Relaxed structures from a DFT study of Sb on Si's site next to interstitial C in Si (Fd-3m)

They can include metastable forms, forms that only their symmetry keeps from distorting, and reference structures, such as a clean host or a free molecule. Many lattices were held, and may come from another functional. Learned potentials proposed many of the starting structures, and made any amorphous part.

A supercell with the defect (1 C, 1 Sb and 215 Si atoms, net moment 1 μB), relaxed in r2SCAN:
217
Lattice="16.3327 0 0 0 0 16.3327 0 -16.3327 0" pbc="T T T"
Si 0.67 -15.658 0.696
Si 6.137 -15.655 0.696
Si 11.55 -15.654 0.685
Si 3.404 -12.923 0.693
Si 8.875 -12.924 0.69
Si 14.276 -12.926 0.689
Si 0.674 -10.196 0.688
Si 6.137 -10.187 0.693
Si 11.567 -10.205 0.674
Si 3.403 -7.467 0.687
Si 8.847 -7.485 0.68
Si 14.287 -7.484 0.676
Si 0.671 -4.794 0.698
Si 6.126 -4.766 0.677
Si 11.565 -4.766 0.682
Si 3.402 -2.057 0.7
Si 14.268 -2.057 0.699
Si 8.85 -2.043 0.676
Si 4.77 -14.288 2.041
Si 10.212 -14.288 2.043
Si 15.641 -14.286 2.042
Si 2.038 -11.557 2.04
Si 7.504 -11.559 2.033
Si 12.918 -11.562 2.043
Si 4.771 -8.822 2.035
Si 10.209 -8.845 2.04
Si 15.647 -8.834 2.043
Si 2.042 -6.128 2.048
Si 7.487 -6.123 2.041
Si 12.929 -6.126 2.042
Si 4.77 -3.415 2.048
Si 10.206 -3.404 2.042
Si 15.643 -3.42 2.042
Si 2.039 -0.687 2.046
Si 7.498 -0.686 2.045
Si 12.905 -0.687 2.037
Si 8.864 -15.653 3.394
Si 14.261 -15.652 3.378
Si 3.401 -15.649 3.395
Si 0.673 -12.921 3.393
Si 6.14 -12.921 3.382
Si 11.551 -12.924 3.397
Si 3.403 -10.18 3.376
Si 8.851 -10.204 3.409
Si 14.281 -10.197 3.394
Si 0.675 -7.47 3.398
Si 6.128 -7.48 3.408
Si 11.567 -7.486 3.403
Si 3.404 -4.78 3.399
Si 8.845 -4.764 3.403
Si 14.285 -4.77 3.413
Si 0.671 -2.057 3.39
Si 6.134 -2.05 3.396
Si 11.562 -2.046 3.409
Si 2.038 -14.283 4.743
Si 7.512 -14.283 4.732
Si 12.9 -14.289 4.734
Si 15.641 -11.555 4.743
Si 4.779 -11.535 4.711
Si 2.045 -8.817 4.734
Si 2.037 -3.427 4.738
Si 4.77 -0.684 4.737
Si 15.617 -0.692 4.713
Si 10.207 -11.565 4.773
Si 7.489 -8.842 4.767
Si 12.927 -8.844 4.767
Si 4.765 -6.131 4.77
Si 10.207 -6.124 4.763
Si 15.649 -6.125 4.775
Si 7.487 -3.405 4.768
Si 12.926 -3.405 4.77
Si 10.212 -0.68 4.768
Si 0.625 -15.659 6.049
Si 6.159 -15.657 6.063
Si 11.572 -15.651 6.129
Si 3.413 -12.872 6.051
Si 8.842 -12.929 6.129
Si 14.245 -12.92 6.065
Si 0.672 -10.161 6.065
Si 6.121 -10.204 6.121
Si 11.57 -10.205 6.133
Si 3.401 -7.489 6.131
Si 8.849 -7.483 6.128
Si 14.287 -7.489 6.134
Si 0.68 -4.761 6.132
Si 6.126 -4.771 6.124
Si 11.565 -4.767 6.129
Si 3.409 -2.074 6.066
Si 8.853 -2.045 6.123
Si 14.288 -2.038 6.121
Si 4.835 -14.228 7.349
Si 1.986 -0.741 7.347
Si 15.591 -14.283 7.39
Si 2.037 -11.503 7.392
Si 10.209 -14.287 7.486
Si 7.476 -11.566 7.49
Si 12.939 -11.572 7.48
Si 4.759 -8.858 7.496
Si 15.657 -8.853 7.481
Si 10.208 -8.844 7.488
Si 2.039 -6.126 7.49
Si 7.486 -6.127 7.49
Si 12.929 -6.125 7.488
Si 4.75 -3.414 7.464
Si 10.209 -3.403 7.489
Si 15.652 -3.39 7.49
Si 7.497 -0.665 7.462
Si 12.941 -0.675 7.493
Si 3.119 -15.358 8.404
Si 0.752 -12.997 8.625
Si 8.847 -15.651 8.848
Si 14.31 -15.631 8.837
Si 6.103 -12.928 8.848
Si 11.577 -12.93 8.845
Si 14.36 -10.276 8.85
Si 3.382 -10.225 8.843
Si 8.845 -10.206 8.847
Si 0.68 -7.494 8.85
Si 6.124 -7.491 8.849
Si 8.85 -4.768 8.85
Si 14.29 -4.761 8.847
Si 6.146 -2.064 8.78
Si 0.685 -2.017 8.845
Si 11.574 -2.041 8.846
Si 11.591 -7.508 8.851
Si 3.401 -4.764 8.851
C 1.969 -14.222 9.124
Si 7.506 -14.258 10.198
Si 12.941 -14.291 10.205
Si 15.77 -11.687 10.165
Si 4.73 -11.59 10.221
Si 10.22 -11.559 10.201
Si 2.042 -8.856 10.21
Si 7.482 -8.852 10.214
Si 12.972 -8.887 10.193
Si 4.762 -6.128 10.208
Si 10.221 -6.136 10.205
Si 15.642 -6.136 10.205
Si 2.007 -3.423 10.201
Si 7.48 -3.396 10.206
Si 12.936 -3.398 10.212
Si 10.212 -0.678 10.205
Si 15.676 -0.646 10.216
Sb 4.536 -0.458 10.164
Si 2.259 -14.51 10.844
Si 11.574 -15.651 11.566
Si 8.861 -12.91 11.57
Si 14.325 -12.947 11.558
Si 0.696 -10.243 11.561
Si 6.11 -10.22 11.567
Si 11.587 -10.212 11.564
Si 3.401 -7.491 11.57
Si 8.85 -7.489 11.567
Si 14.294 -7.504 11.568
Si 0.659 -4.78 11.574
Si 6.12 -4.762 11.565
Si 11.573 -4.766 11.567
Si 8.846 -2.037 11.564
Si 14.305 -2.027 11.564
Si 6.191 -15.521 11.677
Si 3.269 -2.115 11.682
Si 0.597 -15.754 11.8
Si 3.5 -12.843 11.801
Si 10.212 -14.289 12.924
Si 7.488 -11.565 12.935
Si 12.954 -11.579 12.914
Si 15.663 -8.87 12.916
Si 4.763 -8.848 12.934
Si 10.22 -8.848 12.922
Si 2.039 -6.13 12.928
Si 7.489 -6.122 12.925
Si 12.931 -6.135 12.924
Si 4.766 -3.412 12.945
Si 10.206 -3.405 12.925
Si 15.645 -3.406 12.937
Si 7.491 -0.685 12.941
Si 12.931 -0.679 12.931
Si 15.6 -14.285 13.019
Si 2.032 -11.515 13.024
Si 4.824 -14.246 13.089
Si 1.994 -0.747 13.092
Si 3.407 -15.662 14.345
Si 14.252 -15.662 14.342
Si 8.854 -15.647 14.294
Si 0.673 -12.926 14.333
Si 11.579 -12.93 14.281
Si 3.41 -10.169 14.343
Si 8.854 -10.203 14.283
Si 14.294 -10.212 14.288
Si 0.68 -7.497 14.284
Si 6.128 -7.484 14.285
Si 11.569 -7.487 14.29
Si 3.394 -4.773 14.3
Si 8.848 -4.764 14.289
Si 14.284 -4.773 14.288
Si 6.118 -2.037 14.3
Si 11.569 -2.045 14.285
Si 6.188 -12.896 14.389
Si 0.643 -2.111 14.391
Si 10.217 -11.566 15.639
Si 7.493 -8.842 15.645
Si 12.932 -8.848 15.647
Si 4.768 -6.126 15.649
Si 15.651 -6.134 15.643
Si 7.488 -3.404 15.649
Si 12.924 -3.41 15.649
Si 10.209 -0.683 15.646
Si 2.038 -14.291 15.682
Si 7.525 -14.294 15.694
Si 12.905 -14.289 15.676
Si 15.641 -11.56 15.672
Si 4.772 -11.544 15.688
Si 2.04 -8.821 15.679
Si 10.208 -6.126 15.651
Si 2.041 -3.444 15.7
Si 4.77 -0.69 15.685
Si 15.625 -0.692 15.69

A supercell with the defect (1 C, 1 Sb and 63 Si atoms, net moment 1 μB), relaxed in r2SCAN:
65
Lattice="10.8884 0 0 0 0 10.8885 0 -10.8885 0" pbc="T T T"
Si 0.67 -10.248 0.667
Si 6.12 -10.219 0.663
Si 8.859 -7.481 0.659
Si 8.881 -2.033 0.666
Si 3.273 -7.565 0.79
Si 6.179 -4.636 0.759
Si 0.602 -4.865 0.896
Si 3.491 -1.961 0.887
Si 4.778 -8.853 2.037
Si 10.203 -8.865 2.018
Si 7.483 -6.132 2.019
Si 7.501 -0.678 2.02
Si 10.163 -3.384 2.103
Si 2.025 -0.634 2.105
Si 1.996 -6.187 2.186
Si 4.808 -3.366 2.167
Si 3.403 -10.179 3.415
Si 8.837 -10.202 3.393
Si 6.121 -7.48 3.396
Si 3.401 -4.77 3.445
Si 8.807 -4.773 3.404
Si 0.666 -2.029 3.433
Si 6.174 -2.014 3.446
Si 0.64 -7.556 3.458
Si 10.164 -6.143 4.737
Si 4.786 -0.643 4.739
Si 2.046 -8.857 4.772
Si 7.482 -8.839 4.761
Si 4.774 -6.132 4.774
Si 2.037 -3.392 4.774
Si 7.492 -3.402 4.76
Si 10.189 -0.659 4.77
Si 0.661 -10.17 6.108
Si 6.122 -10.198 6.13
Si 3.406 -7.514 6.106
Si 8.833 -7.484 6.136
Si 0.617 -4.774 6.066
Si 6.154 -4.775 6.105
Si 3.415 -1.983 6.076
Si 8.804 -2.032 6.1
Si 1.988 -6.168 7.366
Si 10.152 -3.391 7.407
Si 4.842 -3.331 7.377
Si 2.04 -0.612 7.413
Si 4.755 -8.863 7.488
Si 10.207 -8.83 7.493
Si 7.504 -6.108 7.493
Si 7.484 -0.669 7.488
Si 3.124 -4.455 8.422
Si 0.747 -2.101 8.633
Si 0.688 -7.463 8.848
Si 6.176 -7.541 8.796
Si 8.866 -4.741 8.849
Si 8.906 -10.26 8.851
Si 3.385 -10.219 8.853
Si 6.115 -2.028 8.852
C 1.96 -3.325 9.114
Sb 4.548 -5.934 10.146
Si 2.011 -8.869 10.201
Si 7.523 -8.88 10.201
Si 10.233 -6.093 10.215
Si 7.511 -3.368 10.191
Si 10.311 -0.785 10.151
Si 4.735 -0.698 10.215
Si 2.273 -3.644 10.82

A supercell with the defect (1 C, 1 Sb and 63 Si atoms, net moment 1 μB), relaxed in HSE06:
65
Lattice="10.8884 0 0 0 0 10.8885 0 -10.8885 0" pbc="T T T"
Si 0.669 -10.247 0.666
Si 6.12 -10.219 0.663
Si 8.859 -7.48 0.658
Si 8.881 -2.033 0.667
Si 3.274 -7.559 0.787
Si 6.175 -4.637 0.756
Si 0.602 -4.864 0.898
Si 3.492 -1.957 0.892
Si 4.778 -8.851 2.034
Si 10.203 -8.864 2.018
Si 7.482 -6.131 2.018
Si 7.501 -0.677 2.02
Si 10.163 -3.383 2.104
Si 2.023 -0.631 2.107
Si 1.995 -6.185 2.185
Si 4.808 -3.366 2.166
Si 3.404 -10.177 3.415
Si 8.837 -10.202 3.393
Si 6.121 -7.48 3.395
Si 3.4 -4.769 3.444
Si 8.806 -4.772 3.403
Si 0.667 -2.029 3.434
Si 6.175 -2.015 3.447
Si 0.64 -7.557 3.457
Si 10.163 -6.142 4.735
Si 4.785 -0.643 4.739
Si 2.045 -8.858 4.772
Si 7.482 -8.839 4.76
Si 4.774 -6.132 4.773
Si 2.038 -3.392 4.776
Si 7.493 -3.402 4.761
Si 10.19 -0.659 4.77
Si 0.663 -10.172 6.109
Si 6.122 -10.199 6.13
Si 3.407 -7.516 6.103
Si 8.833 -7.483 6.136
Si 0.617 -4.776 6.066
Si 6.155 -4.775 6.104
Si 3.415 -1.984 6.078
Si 8.805 -2.032 6.101
Si 1.989 -6.171 7.363
Si 10.154 -3.391 7.407
Si 4.844 -3.333 7.376
Si 2.039 -0.615 7.416
Si 4.755 -8.863 7.487
Si 10.208 -8.83 7.492
Si 7.503 -6.108 7.493
Si 7.484 -0.669 7.487
Si 3.122 -4.457 8.417
Si 0.752 -2.109 8.637
Si 8.905 -10.26 8.85
Si 0.687 -7.463 8.848
Si 6.171 -7.537 8.798
Si 8.865 -4.741 8.848
Si 3.385 -10.219 8.852
Si 6.115 -2.028 8.852
C 1.962 -3.335 9.12
Sb 4.547 -5.931 10.146
Si 10.313 -0.787 10.15
Si 2.011 -8.867 10.2
Si 7.522 -8.879 10.201
Si 10.235 -6.091 10.215
Si 7.511 -3.368 10.191
Si 4.735 -0.697 10.216
Si 2.278 -3.645 10.826

A supercell with the defect (1 C, 1 Sb and 63 Si atoms, net moment 1 μB), relaxed in PBEsol:
65
Lattice="10.8884 0 0 0 0 10.8885 0 -10.8885 0" pbc="T T T"
Si 0.665 -10.247 0.669
Si 6.12 -10.223 0.659
Si 8.859 -7.484 0.655
Si 8.883 -2.031 0.667
Si 3.271 -7.57 0.798
Si 6.174 -4.628 0.761
Si 0.604 -4.878 0.893
Si 3.498 -1.961 0.885
Si 4.788 -8.854 2.032
Si 10.2 -8.865 2.02
Si 7.48 -6.135 2.009
Si 7.501 -0.679 2.02
Si 10.173 -3.378 2.097
Si 2.018 -0.639 2.101
Si 1.993 -6.196 2.197
Si 4.809 -3.364 2.177
Si 3.409 -10.186 3.402
Si 8.835 -10.204 3.394
Si 6.124 -7.48 3.395
Si 3.398 -4.772 3.444
Si 8.811 -4.776 3.388
Si 0.671 -2.034 3.44
Si 0.632 -7.564 3.468
Si 6.179 -2.012 3.453
Si 10.156 -6.141 4.739
Si 4.787 -0.639 4.741
Si 2.053 -8.869 4.766
Si 7.482 -8.839 4.762
Si 4.774 -6.133 4.771
Si 2.042 -3.397 4.781
Si 7.503 -3.405 4.754
Si 10.189 -0.66 4.769
Si 0.658 -10.171 6.107
Si 6.118 -10.19 6.135
Si 3.408 -7.521 6.098
Si 8.827 -7.482 6.142
Si 0.61 -4.772 6.069
Si 6.162 -4.782 6.099
Si 3.416 -1.984 6.081
Si 8.805 -2.032 6.102
Si 1.981 -6.18 7.355
Si 10.152 -3.388 7.416
Si 4.865 -3.323 7.37
Si 2.041 -0.61 7.415
Si 4.752 -8.856 7.495
Si 10.209 -8.826 7.491
Si 7.497 -6.11 7.502
Si 7.483 -0.663 7.485
Si 3.12 -4.445 8.377
Si 0.743 -2.091 8.645
Si 8.906 -10.256 8.848
Si 6.156 -7.527 8.814
Si 8.863 -4.74 8.85
Si 3.382 -10.216 8.853
Si 0.688 -7.466 8.851
Si 6.121 -2.022 8.856
C 1.968 -3.319 9.117
Si 2.011 -8.871 10.204
Si 7.519 -8.878 10.198
Si 10.231 -6.094 10.211
Sb 4.506 -5.898 10.159
Si 7.512 -3.366 10.193
Si 10.306 -0.779 10.15
Si 4.732 -0.694 10.209
Si 2.318 -3.69 10.821

A supercell with the defect (1 C, 1 Sb and 63 Si atoms, net moment 1 μB), relaxed in RPBE:
65
Lattice="10.8884 0 0 0 0 10.8885 0 -10.8885 0" pbc="T T T"
Si 0.666 -10.247 0.668
Si 6.12 -10.222 0.659
Si 8.859 -7.483 0.656
Si 8.882 -2.031 0.666
Si 3.269 -7.571 0.797
Si 6.179 -4.63 0.763
Si 0.603 -4.874 0.893
Si 3.498 -1.96 0.887
Si 4.784 -8.855 2.033
Si 10.201 -8.865 2.019
Si 7.482 -6.134 2.014
Si 7.5 -0.678 2.019
Si 10.169 -3.381 2.099
Si 2.02 -0.638 2.102
Si 1.994 -6.193 2.193
Si 4.81 -3.365 2.174
Si 3.407 -10.183 3.406
Si 8.835 -10.203 3.393
Si 6.123 -7.481 3.394
Si 3.4 -4.771 3.444
Si 8.81 -4.776 3.395
Si 0.669 -2.033 3.436
Si 0.634 -7.562 3.464
Si 6.178 -2.011 3.451
Si 10.16 -6.142 4.739
Si 4.786 -0.64 4.74
Si 2.05 -8.865 4.769
Si 7.482 -8.839 4.761
Si 4.774 -6.133 4.772
Si 2.04 -3.395 4.778
Si 7.499 -3.404 4.757
Si 10.189 -0.66 4.768
Si 0.658 -10.17 6.107
Si 6.12 -10.193 6.133
Si 3.408 -7.519 6.101
Si 8.829 -7.482 6.139
Si 0.615 -4.773 6.068
Si 6.159 -4.78 6.1
Si 3.415 -1.983 6.078
Si 8.805 -2.031 6.101
Si 1.984 -6.178 7.36
Si 10.152 -3.389 7.413
Si 4.857 -3.326 7.371
Si 2.04 -0.61 7.415
Si 4.754 -8.859 7.493
Si 10.207 -8.828 7.492
Si 7.499 -6.109 7.499
Si 7.484 -0.665 7.487
Si 3.119 -4.446 8.393
Si 0.738 -2.088 8.642
Si 8.904 -10.255 8.85
Si 0.687 -7.465 8.849
Si 6.166 -7.534 8.807
Si 8.864 -4.741 8.849
Si 3.384 -10.217 8.852
Si 6.119 -2.024 8.854
C 1.963 -3.316 9.12
Si 2.009 -8.871 10.202
Si 7.52 -8.878 10.199
Si 10.231 -6.094 10.212
Sb 4.522 -5.91 10.153
Si 7.512 -3.367 10.192
Si 10.304 -0.778 10.151
Si 4.734 -0.697 10.211
Si 2.314 -3.683 10.826
